Relaxed structures from a DFT study of the gas-phase addition WOCl4 + N2H4 → W(NH2NH)(OH)Cl4

They can include metastable forms and fragments. Learned potentials proposed many of the starting structures.

A free molecule (4 Cl, 4 H, 2 N, 1 O and 1 W atoms, singlet), relaxed in ωB97X-D3(BJ):
12
pbc="F F F"
W 0.012 0.312 -0.468
Cl -1.268 2.052 0.278
Cl 1.038 -1.753 -0.869
Cl 2.109 1.337 -0.059
Cl -1.872 -0.545 -1.573
N 0.345 -0.088 1.476
H 1.151 -0.656 1.71
N -0.791 -0.819 1.195
H -0.72 -1.826 1.085
H -1.633 -0.484 1.651
O 0.389 1.008 -2.161
H 1.239 1.461 -2.267

The reactants' complex (4 Cl, 4 H, 2 N, 1 O and 1 W atoms, singlet), relaxed in ωB97X-D3(BJ):
12
pbc="F F F"
W 1.051 -0.556 -0.395
Cl 3.097 -1.262 -0.981
Cl 0.557 0.456 -2.533
Cl 1.65 1.587 0.245
Cl -0.178 -2.33 -1.199
O 0.923 -1.092 1.199
N -1.402 0.694 1.29
H -0.714 1.371 1.613
H -1.233 -0.137 1.852
N -0.996 0.349 -0.048
H -1.708 -0.272 -0.429
H -1.047 1.193 -0.616
